Relaxed structures: I41/amd TiO2(112) on I4/mmm Sr2TiO4(001)

1 cell of TiO2(112) on 2 of Sr2TiO4(001), with [11-1] along [1-10]; the film is strained by +2.5% and +0.5% in the plane and −1.8% along its normal. The learned potential PET-MAD placed the film on the substrate, for up to three pairs of terminations. DFT then relaxed up to 6 Å on each side of the interface, with the rest of the substrate held and the rest of the film rigid, and the same atoms of each slab alone.

The interface (56 O, 12 Sr and 22 Ti atoms), relaxed in r2SCAN+rVV10:
90
Lattice="3.8813 3.8813 0 -3.8813 3.8813 0 0 0 50.4" pbc="T T F"
O -0.007 3.88 6.973
O 3.875 3.88 6.973
Sr -1.936 1.946 7.139
Sr 1.946 1.946 7.139
Ti 0.002 0.004 8.913
O -0.003 1.942 8.925
O -1.944 3.883 8.926
Ti 0.002 3.885 8.913
O 1.937 3.882 8.926
O -0.003 5.823 8.925
Sr -1.939 1.944 10.771
Sr 1.942 1.944 10.771
O -0.005 3.882 10.926
O 3.876 3.882 10.926
O -1.941 1.941 13.239
O 1.941 1.941 13.239
Sr 0 0 13.397
Sr 0 3.881 13.397
Ti -1.941 1.941 15.228
O 0 1.941 15.228
Ti 1.941 1.941 15.228
O -1.941 3.881 15.228
O 1.941 3.881 15.228
O 0 5.822 15.228
Sr 0 0 17.059
Sr 0 3.881 17.059
O -1.941 1.941 17.218
O 1.941 1.941 17.218
O -0.007 0.039 19.544
O 0.04 3.872 19.544
Sr -1.914 1.955 19.687
Sr 1.957 1.965 19.687
Ti 0.027 0.029 21.547
O -1.916 3.921 21.493
Ti 0.031 3.907 21.547
O 0.041 5.845 21.492
O 0.023 1.963 21.562
O 1.965 3.902 21.561
Sr -1.935 2.018 23.297
Sr -1.861 5.825 23.296
O -3.817 3.832 23.525
O -0.046 3.945 23.527
O 1.007 1.965 25.501
O 1.967 4.891 25.504
Ti -0.235 0.924 26.336
Ti 0.924 3.645 26.333
O 2.393 3.371 27.349
O -0.504 2.389 27.356
O -2.929 3.768 27.531
O -0.112 4.83 27.529
Ti -1.289 3.641 28.578
Ti -0.24 6.471 28.576
O -1.534 5.285 29.523
O 1.406 6.223 29.521
O -0.077 2.895 29.94
O 2.892 3.803 29.932
Ti -1.263 1.614 30.863
Ti 1.617 2.618 30.866
O 0.417 1.352 31.809
O 1.371 4.289 31.82
O -2.021 2.813 32.197
O -1.067 5.747 32.205
Ti -2.271 4.488 33.153
Ti 0.61 5.492 33.157
O -0.591 4.226 34.099
O 0.363 7.162 34.11
O 0.853 1.805 34.487
O 1.807 4.739 34.495
Ti -0.398 0.603 35.447
Ti 0.603 3.48 35.443
O -0.644 2.273 36.4
O 2.283 3.218 36.389
O -3.082 3.732 36.785
O -0.155 4.679 36.777
Ti -1.406 3.476 37.737
Ti -0.405 6.354 37.733
O -1.665 5.179 38.673
O 1.303 6.089 38.667
O -0.18 2.763 39.06
O 2.765 3.697 39.058
Ti -1.327 1.429 40.004
Ti 1.432 2.551 40.008
O 0.331 1.281 41.018
O 1.285 4.21 41.017
O -2.014 2.72 41.256
O -1.16 5.747 41.262
Ti -2.262 4.181 42.231
Ti 0.305 5.497 42.233
O -0.663 4.316 43.213
O 0.443 7.093 43.216

The strained slab of I41/amd TiO2(112) alone (32 O and 16 Ti atoms), relaxed in r2SCAN+rVV10:
48
Lattice="3.8813 3.8813 0 -3.8813 3.8813 0 0 0 32" pbc="T T F"
O 0.878 2.005 7.076
O 2.009 4.757 7.08
Ti -0.275 1.008 8.053
Ti 1.016 3.598 8.053
O -0.529 2.447 9.058
O 2.46 3.338 9.051
O -2.885 3.89 9.26
O 0.017 4.867 9.26
Ti -1.219 3.753 10.288
Ti -0.121 6.536 10.287
O -2.386 2.428 11.236
O -1.441 5.368 11.238
O 0.017 2.979 11.63
O 2.983 3.891 11.623
Ti -1.163 1.709 12.565
Ti 1.718 2.713 12.568
O 0.518 1.447 13.511
O 1.472 4.383 13.522
O -1.92 2.908 13.899
O -0.966 5.842 13.907
Ti -2.17 4.582 14.855
Ti 0.711 5.586 14.858
O -0.49 4.32 15.801
O 0.464 7.257 15.812
O 0.954 1.9 16.189
O 1.908 4.834 16.197
Ti -0.297 0.697 17.149
Ti 0.703 3.575 17.145
O -0.544 2.368 18.102
O 2.384 3.312 18.091
O -2.981 3.826 18.487
O -0.054 4.774 18.479
Ti -1.305 3.571 19.439
Ti -0.304 6.448 19.435
O -1.564 5.274 20.375
O 1.404 6.184 20.369
O -0.079 2.858 20.762
O 2.865 3.791 20.76
Ti -1.226 1.524 21.706
Ti 1.533 2.646 21.71
O 0.431 1.376 22.72
O 1.386 4.305 22.719
O -1.914 2.815 22.958
O -1.059 5.841 22.964
Ti -2.161 4.276 23.933
Ti 0.406 5.591 23.935
O -0.562 4.41 24.915
O 0.544 7.188 24.918
